Relaxed surfaces of Bi2TeSe2 (R-3m)

Miller indices refer to the conventional cell with roughly a = 4.3 Å, c = 31.7 Å. A slab's termination, or an adsorbate's site, needn't be the most stable one. Unless it was free, the lattice is the bulk crystal's, which may come from another functional.

A (0001) slab (4 Bi, 4 Se and 2 Te atoms), relaxed in r2SCAN+D4:
10
Lattice="4.2408 0 0 -2.1204 3.6727 0 0 0 31.7252" pbc="T T F"
Se 0 0 7.241
Bi 2.12 1.224 8.733
Te 0 2.448 10.85
Bi 0 0 12.955
Se 2.12 1.224 14.454
Se 0 2.448 17.271
Bi 0 0 18.77
Te 2.12 1.224 20.876
Bi 0 2.448 22.992
Se 0 0 24.484
